Relaxed structures from a DFT study of H2 adsorbed on Al-terminated RuAl(100)

They can include metastable forms and reference structures, such as a clean host or a free molecule. Learned potentials proposed many of the starting structures, and made any amorphous part.

A slab (Al48H2Ru36), relaxed in rev-vdW-DF2 with the first 48 atoms held:
86
Lattice="10.7907 0 0 -4.1503 9.9606 0 0 0 25" pbc="T T F"
Al 0 0 6
Al 4.15 0.83 6
Al 8.3 1.66 6
Al 1.66 2.49 6
Al 5.81 3.32 6
Al -0.83 4.15 6
Al 3.32 4.98 6
Al 7.471 5.81 6
Al 0.83 6.64 6
Al 4.98 7.471 6
Al -1.66 8.3 6
Al 2.49 9.131 6
Ru 2.075 0.415 7.496
Ru 6.225 1.245 7.496
Ru -0.415 2.075 7.496
Ru 3.735 2.905 7.496
Ru 7.886 3.735 7.496
Ru 1.245 4.565 7.496
Ru 5.395 5.395 7.496
Ru -1.245 6.225 7.496
Ru 2.905 7.056 7.496
Ru 7.055 7.886 7.496
Ru 0.415 8.716 7.496
Ru 4.565 9.546 7.496
Al 0 0 8.993
Al 4.15 0.83 8.993
Al 8.3 1.66 8.993
Al 1.66 2.49 8.993
Al 5.81 3.32 8.993
Al -0.83 4.15 8.993
Al 3.32 4.98 8.993
Al 7.471 5.81 8.993
Al 0.83 6.64 8.993
Al 4.98 7.471 8.993
Al -1.66 8.3 8.993
Al 2.49 9.131 8.993
Ru 2.075 0.415 10.489
Ru 6.225 1.245 10.489
Ru -0.415 2.075 10.489
Ru 3.735 2.905 10.489
Ru 7.886 3.735 10.489
Ru 1.245 4.565 10.489
Ru 5.395 5.395 10.489
Ru -1.245 6.225 10.489
Ru 2.905 7.056 10.489
Ru 7.055 7.886 10.489
Ru 0.415 8.716 10.489
Ru 4.565 9.546 10.489
Al 0 0 11.968
Al 4.15 0.83 11.968
Al 8.3 1.66 11.968
Al 1.66 2.49 11.968
Al 5.811 3.32 11.968
Al -0.83 4.15 11.967
Al 3.32 4.98 11.968
Al 7.47 5.811 11.968
Al 0.83 6.64 11.968
Al 4.98 7.47 11.968
Al -1.66 8.3 11.968
Al 2.49 9.131 11.968
Ru 2.075 0.414 13.533
Ru 6.226 1.245 13.533
Ru -0.415 2.075 13.532
Ru 3.736 2.905 13.532
Ru 7.885 3.735 13.533
Ru 1.245 4.565 13.532
Ru 5.395 5.395 13.533
Ru -1.245 6.225 13.532
Ru 2.905 7.056 13.532
Ru 7.055 7.886 13.533
Ru 0.415 8.716 13.532
Ru 4.565 9.546 13.533
Al 0 0.001 14.793
Al 4.15 0.83 14.793
Al 8.301 1.66 14.793
Al 1.661 2.49 14.792
Al 5.81 3.32 14.793
Al -0.831 4.15 14.789
Al 3.319 4.98 14.793
Al 7.471 5.811 14.793
Al 0.83 6.641 14.792
Al 4.98 7.471 14.793
Al -1.66 8.3 14.793
Al 2.49 9.13 14.793
H 0.342 4.356 17.868
H -0.08 4.296 18.489

A slab (Al48H2Ru36), relaxed in rev-vdW-DF2 with the first 48 atoms held:
86
Lattice="10.7907 0 0 -4.1503 9.9606 0 0 0 25" pbc="T T F"
Al 0 0 6
Al 4.15 0.83 6
Al 8.3 1.66 6
Al 1.66 2.49 6
Al 5.81 3.32 6
Al -0.83 4.15 6
Al 3.32 4.98 6
Al 7.471 5.81 6
Al 0.83 6.64 6
Al 4.98 7.471 6
Al -1.66 8.3 6
Al 2.49 9.131 6
Ru 2.075 0.415 7.496
Ru 6.225 1.245 7.496
Ru -0.415 2.075 7.496
Ru 3.735 2.905 7.496
Ru 7.886 3.735 7.496
Ru 1.245 4.565 7.496
Ru 5.395 5.395 7.496
Ru -1.245 6.225 7.496
Ru 2.905 7.056 7.496
Ru 7.055 7.886 7.496
Ru 0.415 8.716 7.496
Ru 4.565 9.546 7.496
Al 0 0 8.993
Al 4.15 0.83 8.993
Al 8.3 1.66 8.993
Al 1.66 2.49 8.993
Al 5.81 3.32 8.993
Al -0.83 4.15 8.993
Al 3.32 4.98 8.993
Al 7.471 5.81 8.993
Al 0.83 6.64 8.993
Al 4.98 7.471 8.993
Al -1.66 8.3 8.993
Al 2.49 9.131 8.993
Ru 2.075 0.415 10.489
Ru 6.225 1.245 10.489
Ru -0.415 2.075 10.489
Ru 3.735 2.905 10.489
Ru 7.886 3.735 10.489
Ru 1.245 4.565 10.489
Ru 5.395 5.395 10.489
Ru -1.245 6.225 10.489
Ru 2.905 7.056 10.489
Ru 7.055 7.886 10.489
Ru 0.415 8.716 10.489
Ru 4.565 9.546 10.489
Al 0 0 11.968
Al 4.15 0.83 11.968
Al 8.3 1.66 11.968
Al 1.66 2.49 11.968
Al 5.81 3.32 11.968
Al -0.83 4.15 11.968
Al 3.32 4.98 11.968
Al 7.471 5.81 11.968
Al 0.83 6.64 11.967
Al 4.98 7.47 11.968
Al -1.66 8.301 11.968
Al 2.49 9.13 11.968
Ru 2.075 0.416 13.533
Ru 6.225 1.245 13.532
Ru -0.415 2.075 13.532
Ru 3.736 2.905 13.533
Ru 7.885 3.735 13.532
Ru 1.245 4.566 13.532
Ru 5.396 5.395 13.532
Ru -1.245 6.226 13.533
Ru 2.905 7.055 13.534
Ru 7.055 7.886 13.533
Ru 0.415 8.715 13.532
Ru 4.565 9.546 13.532
Al 0 0 14.793
Al 4.151 0.829 14.793
Al 8.3 1.66 14.793
Al 1.66 2.491 14.793
Al 5.81 3.32 14.793
Al -0.83 4.15 14.793
Al 3.32 4.98 14.793
Al 7.471 5.81 14.793
Al 0.83 6.64 14.788
Al 4.979 7.47 14.793
Al -1.66 8.301 14.793
Al 2.49 9.131 14.793
H 0.476 6.444 18.098
H 1.152 6.774 18.106

A slab (Al48H2Ru36), relaxed in rev-vdW-DF2 with the first 48 atoms held:
86
Lattice="10.7907 0 0 -4.1503 9.9606 0 0 0 25" pbc="T T F"
Al 0 0 6
Al 4.15 0.83 6
Al 8.3 1.66 6
Al 1.66 2.49 6
Al 5.81 3.32 6
Al -0.83 4.15 6
Al 3.32 4.98 6
Al 7.471 5.81 6
Al 0.83 6.64 6
Al 4.98 7.471 6
Al -1.66 8.3 6
Al 2.49 9.131 6
Ru 2.075 0.415 7.496
Ru 6.225 1.245 7.496
Ru -0.415 2.075 7.496
Ru 3.735 2.905 7.496
Ru 7.886 3.735 7.496
Ru 1.245 4.565 7.496
Ru 5.395 5.395 7.496
Ru -1.245 6.225 7.496
Ru 2.905 7.056 7.496
Ru 7.055 7.886 7.496
Ru 0.415 8.716 7.496
Ru 4.565 9.546 7.496
Al 0 0 8.993
Al 4.15 0.83 8.993
Al 8.3 1.66 8.993
Al 1.66 2.49 8.993
Al 5.81 3.32 8.993
Al -0.83 4.15 8.993
Al 3.32 4.98 8.993
Al 7.471 5.81 8.993
Al 0.83 6.64 8.993
Al 4.98 7.471 8.993
Al -1.66 8.3 8.993
Al 2.49 9.131 8.993
Ru 2.075 0.415 10.489
Ru 6.225 1.245 10.489
Ru -0.415 2.075 10.489
Ru 3.735 2.905 10.489
Ru 7.886 3.735 10.489
Ru 1.245 4.565 10.489
Ru 5.395 5.395 10.489
Ru -1.245 6.225 10.489
Ru 2.905 7.056 10.489
Ru 7.055 7.886 10.489
Ru 0.415 8.716 10.489
Ru 4.565 9.546 10.489
Al 0 0 11.968
Al 4.15 0.83 11.968
Al 8.301 1.66 11.968
Al 1.66 2.49 11.968
Al 5.81 3.32 11.968
Al -0.83 4.15 11.968
Al 3.32 4.981 11.968
Al 7.47 5.81 11.968
Al 0.83 6.641 11.968
Al 4.981 7.47 11.968
Al -1.66 8.301 11.968
Al 2.49 9.13 11.967
Ru 2.075 0.415 13.533
Ru 6.225 1.245 13.532
Ru -0.415 2.075 13.532
Ru 3.735 2.906 13.533
Ru 7.886 3.736 13.532
Ru 1.245 4.565 13.532
Ru 5.396 5.395 13.533
Ru -1.245 6.225 13.533
Ru 2.905 7.056 13.532
Ru 7.056 7.885 13.533
Ru 0.415 8.716 13.534
Ru 4.565 9.546 13.533
Al -0.001 0 14.793
Al 4.15 0.831 14.793
Al 8.3 1.66 14.793
Al 1.66 2.49 14.793
Al 5.811 3.319 14.793
Al -0.83 4.15 14.793
Al 3.32 4.981 14.793
Al 7.471 5.81 14.793
Al 0.83 6.64 14.793
Al 4.981 7.47 14.793
Al -1.659 8.301 14.793
Al 2.49 9.131 14.789
H 2.099 9.03 18.103
H 2.783 9.34 18.146

A slab (Al48H2Ru36), relaxed in rev-vdW-DF2 with the first 48 atoms held:
86
Lattice="10.7907 0 0 -4.1503 9.9606 0 0 0 25" pbc="T T F"
Al 0 0 6
Al 4.15 0.83 6
Al 8.3 1.66 6
Al 1.66 2.49 6
Al 5.81 3.32 6
Al -0.83 4.15 6
Al 3.32 4.98 6
Al 7.471 5.81 6
Al 0.83 6.64 6
Al 4.98 7.471 6
Al -1.66 8.3 6
Al 2.49 9.131 6
Ru 2.075 0.415 7.496
Ru 6.225 1.245 7.496
Ru -0.415 2.075 7.496
Ru 3.735 2.905 7.496
Ru 7.886 3.735 7.496
Ru 1.245 4.565 7.496
Ru 5.395 5.395 7.496
Ru -1.245 6.225 7.496
Ru 2.905 7.056 7.496
Ru 7.055 7.886 7.496
Ru 0.415 8.716 7.496
Ru 4.565 9.546 7.496
Al 0 0 8.993
Al 4.15 0.83 8.993
Al 8.3 1.66 8.993
Al 1.66 2.49 8.993
Al 5.81 3.32 8.993
Al -0.83 4.15 8.993
Al 3.32 4.98 8.993
Al 7.471 5.81 8.993
Al 0.83 6.64 8.993
Al 4.98 7.471 8.993
Al -1.66 8.3 8.993
Al 2.49 9.131 8.993
Ru 2.075 0.415 10.489
Ru 6.225 1.245 10.489
Ru -0.415 2.075 10.489
Ru 3.735 2.905 10.489
Ru 7.886 3.735 10.489
Ru 1.245 4.565 10.489
Ru 5.395 5.395 10.489
Ru -1.245 6.225 10.489
Ru 2.905 7.056 10.489
Ru 7.055 7.886 10.489
Ru 0.415 8.716 10.489
Ru 4.565 9.546 10.489
Al 0 0 11.968
Al 4.15 0.83 11.968
Al 8.301 1.66 11.968
Al 1.66 2.49 11.968
Al 5.81 3.32 11.967
Al -0.83 4.15 11.968
Al 3.32 4.981 11.968
Al 7.47 5.81 11.968
Al 0.83 6.64 11.968
Al 4.98 7.47 11.968
Al -1.66 8.301 11.968
Al 2.49 9.131 11.968
Ru 2.075 0.415 13.532
Ru 6.226 1.245 13.533
Ru -0.414 2.075 13.533
Ru 3.735 2.905 13.532
Ru 7.885 3.735 13.532
Ru 1.244 4.565 13.532
Ru 5.395 5.395 13.533
Ru -1.245 6.226 13.532
Ru 2.905 7.056 13.532
Ru 7.056 7.886 13.532
Ru 0.415 8.716 13.533
Ru 4.566 9.545 13.533
Al 0 0 14.793
Al 4.15 0.831 14.793
Al 8.301 1.66 14.793
Al 1.661 2.49 14.793
Al 5.81 3.32 14.789
Al -0.831 4.15 14.793
Al 3.319 4.98 14.792
Al 7.471 5.81 14.793
Al 0.83 6.64 14.793
Al 4.981 7.47 14.793
Al -1.66 8.301 14.793
Al 2.49 9.131 14.793
H 5.726 3.98 17.973
H 5.715 3.292 18.277

A slab (Al48H2Ru36), relaxed in rev-vdW-DF2 with the first 48 atoms held:
86
Lattice="10.7907 0 0 -4.1503 9.9606 0 0 0 25" pbc="T T F"
Al 0 0 6
Al 4.15 0.83 6
Al 8.3 1.66 6
Al 1.66 2.49 6
Al 5.81 3.32 6
Al -0.83 4.15 6
Al 3.32 4.98 6
Al 7.471 5.81 6
Al 0.83 6.64 6
Al 4.98 7.471 6
Al -1.66 8.3 6
Al 2.49 9.131 6
Ru 2.075 0.415 7.496
Ru 6.225 1.245 7.496
Ru -0.415 2.075 7.496
Ru 3.735 2.905 7.496
Ru 7.886 3.735 7.496
Ru 1.245 4.565 7.496
Ru 5.395 5.395 7.496
Ru -1.245 6.225 7.496
Ru 2.905 7.056 7.496
Ru 7.055 7.886 7.496
Ru 0.415 8.716 7.496
Ru 4.565 9.546 7.496
Al 0 0 8.993
Al 4.15 0.83 8.993
Al 8.3 1.66 8.993
Al 1.66 2.49 8.993
Al 5.81 3.32 8.993
Al -0.83 4.15 8.993
Al 3.32 4.98 8.993
Al 7.471 5.81 8.993
Al 0.83 6.64 8.993
Al 4.98 7.471 8.993
Al -1.66 8.3 8.993
Al 2.49 9.131 8.993
Ru 2.075 0.415 10.489
Ru 6.225 1.245 10.489
Ru -0.415 2.075 10.489
Ru 3.735 2.905 10.489
Ru 7.886 3.735 10.489
Ru 1.245 4.565 10.489
Ru 5.395 5.395 10.489
Ru -1.245 6.225 10.489
Ru 2.905 7.056 10.489
Ru 7.055 7.886 10.489
Ru 0.415 8.716 10.489
Ru 4.565 9.546 10.489
Al 0 0 11.968
Al 4.15 0.83 11.968
Al 8.301 1.66 11.968
Al 1.66 2.49 11.967
Al 5.81 3.32 11.968
Al -0.83 4.151 11.968
Al 3.32 4.98 11.968
Al 7.471 5.81 11.968
Al 0.83 6.64 11.968
Al 4.98 7.47 11.968
Al -1.66 8.301 11.968
Al 2.49 9.13 11.968
Ru 2.075 0.415 13.533
Ru 6.226 1.245 13.533
Ru -0.415 2.075 13.532
Ru 3.735 2.905 13.533
Ru 7.885 3.735 13.533
Ru 1.245 4.565 13.533
Ru 5.396 5.396 13.532
Ru -1.245 6.226 13.533
Ru 2.905 7.056 13.533
Ru 7.055 7.885 13.532
Ru 0.415 8.715 13.532
Ru 4.565 9.545 13.532
Al 0 0 14.793
Al 4.151 0.83 14.793
Al 8.302 1.66 14.793
Al 1.66 2.49 14.789
Al 5.809 3.32 14.793
Al -0.831 4.15 14.793
Al 3.32 4.98 14.793
Al 7.47 5.81 14.793
Al 0.83 6.64 14.793
Al 4.98 7.47 14.793
Al -1.661 8.302 14.793
Al 2.49 9.13 14.793
H 1.577 1.922 18.037
H 1.792 2.615 18.234
